Relaxed structures from a DFT study of the reaction WCl5 → WCl4* + Cl* (dissociative adsorption) on bare Mo(110)

They can include metastable forms and reference structures, such as a clean host or a free molecule. Learned potentials proposed many of the starting structures, and made any amorphous part.

A slab (Cl5Mo64W), relaxed in r2SCAN+rVV10 with the first 32 atoms held:
70
Lattice="10.8912 0 0 -3.6304 10.2683 0 0 0 27.5" pbc="T T F"
Mo 0.908 1.284 6
Mo 3.63 1.284 6
Mo 6.353 1.284 6
Mo 9.076 1.284 6
Mo 0 3.851 6
Mo 2.723 3.851 6
Mo 5.446 3.851 6
Mo 8.168 3.851 6
Mo -0.908 6.418 6
Mo 1.815 6.418 6
Mo 4.538 6.418 6
Mo 7.261 6.418 6
Mo -1.815 8.985 6
Mo 0.908 8.985 6
Mo 3.63 8.985 6
Mo 6.353 8.985 6
Mo 0 0 8.223
Mo 2.723 0 8.223
Mo 5.446 0 8.223
Mo 8.168 0 8.223
Mo -0.908 2.567 8.223
Mo 1.815 2.567 8.223
Mo 4.538 2.567 8.223
Mo 7.261 2.567 8.223
Mo -1.815 5.134 8.223
Mo 0.908 5.134 8.223
Mo 3.63 5.134 8.223
Mo 6.353 5.134 8.223
Mo -2.723 7.701 8.223
Mo 0 7.701 8.223
Mo 2.723 7.701 8.223
Mo 5.446 7.701 8.223
Mo 0.9 1.276 10.436
Mo 3.613 1.253 10.434
Mo 6.335 1.266 10.442
Mo 8.156 3.866 10.449
Mo -0.894 6.429 10.412
Mo 7.278 6.451 10.433
Mo 0.912 8.971 10.444
Mo 6.345 8.995 10.447
Mo 9.072 1.287 10.452
Mo 2.732 3.842 10.488
Mo 0.004 3.851 10.464
Mo 5.442 3.861 10.451
Mo 1.834 6.402 10.474
Mo 4.564 6.415 10.478
Mo -1.816 8.991 10.466
Mo 3.63 8.978 10.464
Mo 2.711 0.022 12.545
Mo -2.695 7.729 12.53
Mo 10.874 0.002 12.593
Mo -0.875 2.509 12.551
Mo 1.829 2.547 12.64
Mo 4.525 2.502 12.635
Mo 7.261 2.613 12.603
Mo -1.772 5.131 12.608
Mo 0.791 5.195 12.612
Mo 6.4 5.216 12.616
Mo 0.029 7.697 12.584
Mo 2.701 7.707 12.571
Mo 4.564 10.255 12.573
Mo 5.495 0.011 12.662
Mo 5.382 7.712 12.665
Mo 3.689 5.012 12.777
Cl 1.915 4.257 14.547
W 5.429 3.876 14.62
Cl 7.924 3.96 14.687
Cl 5.085 1.357 14.866
Cl 5.799 6.432 14.862
Cl 4.48 3.981 16.729

A slab (Cl5Mo64W), relaxed in r2SCAN+rVV10 with the first 32 atoms held:
70
Lattice="10.8912 0 0 -3.6304 10.2683 0 0 0 27.5" pbc="T T F"
Mo 0.908 1.284 6
Mo 3.63 1.284 6
Mo 6.353 1.284 6
Mo 9.076 1.284 6
Mo 0 3.851 6
Mo 2.723 3.851 6
Mo 5.446 3.851 6
Mo 8.168 3.851 6
Mo -0.908 6.418 6
Mo 1.815 6.418 6
Mo 4.538 6.418 6
Mo 7.261 6.418 6
Mo -1.815 8.985 6
Mo 0.908 8.985 6
Mo 3.63 8.985 6
Mo 6.353 8.985 6
Mo 0 0 8.223
Mo 2.723 0 8.223
Mo 5.446 0 8.223
Mo 8.168 0 8.223
Mo -0.908 2.567 8.223
Mo 1.815 2.567 8.223
Mo 4.538 2.567 8.223
Mo 7.261 2.567 8.223
Mo -1.815 5.134 8.223
Mo 0.908 5.134 8.223
Mo 3.63 5.134 8.223
Mo 6.353 5.134 8.223
Mo -2.723 7.701 8.223
Mo 0 7.701 8.223
Mo 2.723 7.701 8.223
Mo 5.446 7.701 8.223
Mo 9.066 1.261 10.442
Mo 0.019 3.844 10.449
Mo 5.457 3.846 10.447
Mo 2.747 3.878 10.434
Mo 1.821 6.434 10.413
Mo 7.256 6.407 10.435
Mo 3.616 8.984 10.444
Mo 6.329 8.959 10.434
Mo 0.919 1.285 10.453
Mo 3.619 1.308 10.479
Mo 6.348 1.281 10.464
Mo 8.173 3.848 10.451
Mo -0.909 6.422 10.463
Mo 4.543 6.419 10.466
Mo -1.827 8.991 10.487
Mo 0.887 8.997 10.473
Mo 9.01 5.146 12.55
Mo 3.648 5.17 12.531
Mo 5.469 7.697 12.545
Mo -0.869 2.584 12.604
Mo 1.876 2.638 12.623
Mo 7.246 2.584 12.572
Mo 6.36 5.119 12.592
Mo 0.892 5.175 12.606
Mo 0.095 7.612 12.611
Mo 2.709 7.726 12.585
Mo 8.145 7.705 12.639
Mo 1.829 10.248 12.572
Mo 7.202 10.232 12.633
Mo 8.161 0.05 12.663
Mo 4.567 2.511 12.663
Mo 2.588 0.012 12.777
Cl -1.163 8.354 14.548
W 0.939 1.264 14.622
Cl 0.203 3.643 14.684
Cl 9.569 0.103 14.866
Cl 3.232 2.455 14.865
Cl 1.35 0.406 16.733

A slab (Cl5Mo64W, net moment 0.6 μB), relaxed in r2SCAN+rVV10 with the first 32 atoms held:
70
Lattice="10.8912 0 0 -3.6304 10.2683 0 0 0 27.5" pbc="T T F"
Mo 0.908 1.284 6
Mo 3.63 1.284 6
Mo 6.353 1.284 6
Mo 9.076 1.284 6
Mo 0 3.851 6
Mo 2.723 3.851 6
Mo 5.446 3.851 6
Mo 8.168 3.851 6
Mo -0.908 6.418 6
Mo 1.815 6.418 6
Mo 4.538 6.418 6
Mo 7.261 6.418 6
Mo -1.815 8.985 6
Mo 0.908 8.985 6
Mo 3.63 8.985 6
Mo 6.353 8.985 6
Mo 0 0 8.223
Mo 2.723 0 8.223
Mo 5.446 0 8.223
Mo 8.168 0 8.223
Mo -0.908 2.567 8.223
Mo 1.815 2.567 8.223
Mo 4.538 2.567 8.223
Mo 7.261 2.567 8.223
Mo -1.815 5.134 8.223
Mo 0.908 5.134 8.223
Mo 3.63 5.134 8.223
Mo 6.353 5.134 8.223
Mo -2.723 7.701 8.223
Mo 0 7.701 8.223
Mo 2.723 7.701 8.223
Mo 5.446 7.701 8.223
Mo 0.891 1.252 10.426
Mo 2.716 3.855 10.422
Mo 8.178 3.873 10.439
Mo 4.562 6.443 10.427
Mo 0.89 8.968 10.438
Mo 3.626 1.265 10.47
Mo 6.346 1.289 10.453
Mo 9.062 1.296 10.456
Mo 0.013 3.845 10.454
Mo 5.462 3.86 10.47
Mo -0.884 6.401 10.471
Mo 1.825 6.406 10.454
Mo 7.277 6.414 10.463
Mo -1.807 8.971 10.463
Mo 3.614 8.993 10.455
Mo 6.347 8.989 10.478
Mo 10.872 0.003 12.554
Mo 1.762 2.535 12.586
Mo 7.281 2.566 12.618
Mo 9.929 2.574 12.571
Mo 6.376 5.114 12.645
Mo 9.077 5.124 12.582
Mo 3.643 5.192 12.587
Mo -2.696 7.682 12.581
Mo 0.01 7.704 12.581
Mo 2.7 7.75 12.571
Mo 5.437 7.719 12.553
Mo 1.823 10.25 12.617
Mo 4.584 10.236 12.601
Mo -0.881 10.253 12.644
Mo 4.483 2.607 12.664
Mo 0.961 5.096 12.76
Cl 5.941 1.575 14.488
W 3.058 3.608 14.687
Cl 1.892 1.341 14.796
Cl 4.805 5.46 14.799
Cl 1.113 4.992 15.22
Cl 3.893 3.014 16.772

A slab (Cl5Mo64W, net moment 0.6 μB), relaxed in r2SCAN+rVV10 with the first 32 atoms held:
70
Lattice="10.8912 0 0 -3.6304 10.2683 0 0 0 27.5" pbc="T T F"
Mo 0.908 1.284 6
Mo 3.63 1.284 6
Mo 6.353 1.284 6
Mo 9.076 1.284 6
Mo 0 3.851 6
Mo 2.723 3.851 6
Mo 5.446 3.851 6
Mo 8.168 3.851 6
Mo -0.908 6.418 6
Mo 1.815 6.418 6
Mo 4.538 6.418 6
Mo 7.261 6.418 6
Mo -1.815 8.985 6
Mo 0.908 8.985 6
Mo 3.63 8.985 6
Mo 6.353 8.985 6
Mo 0 0 8.223
Mo 2.723 0 8.223
Mo 5.446 0 8.223
Mo 8.168 0 8.223
Mo -0.908 2.567 8.223
Mo 1.815 2.567 8.223
Mo 4.538 2.567 8.223
Mo 7.261 2.567 8.223
Mo -1.815 5.134 8.223
Mo 0.908 5.134 8.223
Mo 3.63 5.134 8.223
Mo 6.353 5.134 8.223
Mo -2.723 7.701 8.223
Mo 0 7.701 8.223
Mo 2.723 7.701 8.223
Mo 5.446 7.701 8.223
Mo 3.626 1.289 10.415
Mo 5.463 3.882 10.447
Mo -1.837 8.953 10.424
Mo 3.634 8.987 10.439
Mo 6.344 9.013 10.427
Mo 0.92 1.278 10.468
Mo 6.351 1.306 10.455
Mo 9.068 1.295 10.466
Mo 0.022 3.837 10.468
Mo 2.727 3.828 10.463
Mo 8.179 3.848 10.458
Mo -0.898 6.406 10.456
Mo 1.808 6.418 10.467
Mo 4.528 6.423 10.458
Mo 7.251 6.426 10.485
Mo 0.893 8.979 10.451
Mo 8.154 7.707 12.529
Mo 10.845 0.005 12.575
Mo -0.9 2.574 12.585
Mo 4.547 2.578 12.638
Mo 7.263 2.564 12.647
Mo -1.802 5.125 12.59
Mo 0.933 5.12 12.59
Mo 6.426 5.127 12.577
Mo 3.593 5.184 12.601
Mo -0.003 7.672 12.632
Mo 2.665 7.742 12.585
Mo 5.402 7.742 12.612
Mo -0.94 10.247 12.602
Mo 1.837 10.245 12.602
Mo 4.542 10.246 12.575
Mo 1.836 2.54 12.763
Cl 5.09 6.072 14.503
W 3.871 1.025 14.67
Cl 5.549 2.814 14.932
Cl -0.992 9.109 14.858
Cl 2.142 9.882 15.098
Cl 2.001 2.387 15.309

A slab (Cl5Mo64W), relaxed in r2SCAN+rVV10 with the first 32 atoms held:
70
Lattice="10.8912 0 0 -3.6304 10.2683 0 0 0 27.5" pbc="T T F"
Mo 0.908 1.284 6
Mo 3.63 1.284 6
Mo 6.353 1.284 6
Mo 9.076 1.284 6
Mo 0 3.851 6
Mo 2.723 3.851 6
Mo 5.446 3.851 6
Mo 8.168 3.851 6
Mo -0.908 6.418 6
Mo 1.815 6.418 6
Mo 4.538 6.418 6
Mo 7.261 6.418 6
Mo -1.815 8.985 6
Mo 0.908 8.985 6
Mo 3.63 8.985 6
Mo 6.353 8.985 6
Mo 0 0 8.223
Mo 2.723 0 8.223
Mo 5.446 0 8.223
Mo 8.168 0 8.223
Mo -0.908 2.567 8.223
Mo 1.815 2.567 8.223
Mo 4.538 2.567 8.223
Mo 7.261 2.567 8.223
Mo -1.815 5.134 8.223
Mo 0.908 5.134 8.223
Mo 3.63 5.134 8.223
Mo 6.353 5.134 8.223
Mo -2.723 7.701 8.223
Mo 0 7.701 8.223
Mo 2.723 7.701 8.223
Mo 5.446 7.701 8.223
Mo 3.631 1.286 10.42
Mo 5.47 3.876 10.442
Mo -0.898 6.409 10.445
Mo 1.818 6.414 10.45
Mo -1.847 8.962 10.423
Mo 3.631 8.993 10.448
Mo 6.343 9.01 10.44
Mo 0.909 1.272 10.474
Mo 6.347 1.298 10.47
Mo 9.074 1.286 10.476
Mo 0.008 3.842 10.451
Mo 2.729 3.835 10.45
Mo 8.177 3.845 10.452
Mo 4.531 6.421 10.462
Mo 7.255 6.424 10.488
Mo 0.893 8.993 10.451
Mo -2.711 7.693 12.531
Mo -0.91 2.581 12.587
Mo 4.551 2.574 12.634
Mo -1.799 5.118 12.591
Mo 0.922 5.138 12.584
Mo 6.428 5.119 12.577
Mo 3.612 5.187 12.588
Mo 0.007 7.651 12.563
Mo 2.666 7.735 12.578
Mo 5.397 7.738 12.611
Mo -0.941 10.243 12.609
Mo 4.537 10.239 12.582
Mo 10.878 0.025 12.663
Mo 7.251 2.541 12.678
Mo 1.81 2.625 12.67
Mo 1.799 10.206 12.66
Cl 5.099 6.046 14.51
W 3.62 1.219 14.626
Cl 5.639 2.71 14.906
Cl -2.065 9.944 14.851
Cl 1.961 2.841 15.212
Cl 1.624 9.829 15.197

A slab (Cl5Mo64W), relaxed in r2SCAN+rVV10 with the first 32 atoms held:
70
Lattice="10.8912 0 0 -3.6304 10.2683 0 0 0 27.5" pbc="T T F"
Mo 0.908 1.284 6
Mo 3.63 1.284 6
Mo 6.353 1.284 6
Mo 9.076 1.284 6
Mo 0 3.851 6
Mo 2.723 3.851 6
Mo 5.446 3.851 6
Mo 8.168 3.851 6
Mo -0.908 6.418 6
Mo 1.815 6.418 6
Mo 4.538 6.418 6
Mo 7.261 6.418 6
Mo -1.815 8.985 6
Mo 0.908 8.985 6
Mo 3.63 8.985 6
Mo 6.353 8.985 6
Mo 0 0 8.223
Mo 2.723 0 8.223
Mo 5.446 0 8.223
Mo 8.168 0 8.223
Mo -0.908 2.567 8.223
Mo 1.815 2.567 8.223
Mo 4.538 2.567 8.223
Mo 7.261 2.567 8.223
Mo -1.815 5.134 8.223
Mo 0.908 5.134 8.223
Mo 3.63 5.134 8.223
Mo 6.353 5.134 8.223
Mo -2.723 7.701 8.223
Mo 0 7.701 8.223
Mo 2.723 7.701 8.223
Mo 5.446 7.701 8.223
Mo 6.341 1.252 10.427
Mo 9.062 1.284 10.443
Mo 5.471 3.834 10.447
Mo -0.887 6.451 10.43
Mo -1.804 8.983 10.417
Mo 0.898 9.003 10.444
Mo 3.626 8.959 10.421
Mo 0.908 1.289 10.469
Mo 3.617 1.295 10.464
Mo 2.728 3.844 10.46
Mo 8.149 3.846 10.465
Mo 0.006 3.872 10.454
Mo 1.811 6.421 10.457
Mo 4.559 6.401 10.468
Mo 7.276 6.422 10.477
Mo 6.355 8.979 10.458
Mo 1.843 10.21 12.527
Mo -3.587 10.254 12.533
Mo 7.159 2.499 12.62
Mo 1.722 2.613 12.643
Mo 4.519 2.569 12.621
Mo 1.02 5.102 12.635
Mo 3.623 5.144 12.578
Mo 2.75 7.677 12.559
Mo 8.133 7.717 12.618
Mo -0.076 7.751 12.601
Mo 5.367 7.773 12.629
Mo -0.883 10.247 12.626
Mo 4.569 10.234 12.604
Mo 9.961 2.568 12.675
Mo -1.736 5.164 12.659
Mo 6.425 5.104 12.794
Cl 3.028 1.655 14.546
W 7.971 3.925 14.511
Cl -0.143 6.173 14.546
Cl 8.558 1.504 14.642
Cl 6.625 7.032 14.582
Cl 7.713 4.496 16.718

A slab (Cl5Mo64W), relaxed in r2SCAN+rVV10 with the first 32 atoms held:
70
Lattice="10.8912 0 0 -3.6304 10.2683 0 0 0 27.5" pbc="T T F"
Mo 0.908 1.284 6
Mo 3.63 1.284 6
Mo 6.353 1.284 6
Mo 9.076 1.284 6
Mo 0 3.851 6
Mo 2.723 3.851 6
Mo 5.446 3.851 6
Mo 8.168 3.851 6
Mo -0.908 6.418 6
Mo 1.815 6.418 6
Mo 4.538 6.418 6
Mo 7.261 6.418 6
Mo -1.815 8.985 6
Mo 0.908 8.985 6
Mo 3.63 8.985 6
Mo 6.353 8.985 6
Mo 0 0 8.223
Mo 2.723 0 8.223
Mo 5.446 0 8.223
Mo 8.168 0 8.223
Mo -0.908 2.567 8.223
Mo 1.815 2.567 8.223
Mo 4.538 2.567 8.223
Mo 7.261 2.567 8.223
Mo -1.815 5.134 8.223
Mo 0.908 5.134 8.223
Mo 3.63 5.134 8.223
Mo 6.353 5.134 8.223
Mo -2.723 7.701 8.223
Mo 0 7.701 8.223
Mo 2.723 7.701 8.223
Mo 5.446 7.701 8.223
Mo 0.91 1.269 10.431
Mo 6.345 1.271 10.438
Mo 8.162 3.88 10.45
Mo -0.899 6.42 10.435
Mo 4.547 6.429 10.437
Mo 7.268 6.429 10.436
Mo 3.614 1.287 10.456
Mo 9.086 1.276 10.454
Mo -0.002 3.849 10.483
Mo 2.733 3.845 10.489
Mo 5.446 3.825 10.451
Mo 1.813 6.412 10.453
Mo -1.812 8.987 10.46
Mo 0.9 8.982 10.459
Mo 3.641 8.97 10.458
Mo 6.344 8.989 10.451
Mo -2.705 7.715 12.538
Mo 2.715 0.035 12.594
Mo 5.43 0.007 12.553
Mo -0.863 2.486 12.568
Mo 1.86 2.542 12.643
Mo 7.273 2.557 12.586
Mo 3.576 5.132 12.574
Mo 0.823 5.195 12.617
Mo 6.322 5.172 12.612
Mo 0.031 7.699 12.577
Mo 2.706 7.711 12.577
Mo 4.583 10.22 12.623
Mo -3.59 10.258 12.584
Mo 4.607 2.519 12.739
Mo -1.795 5.146 12.698
Mo 5.412 7.716 12.654
Cl 2.062 4.267 14.534
W 6.928 3.916 14.642
Cl 8.318 1.751 14.748
Cl 5.753 6.152 14.903
Cl 8.961 5.04 15.224
Cl 4.962 2.692 15.283
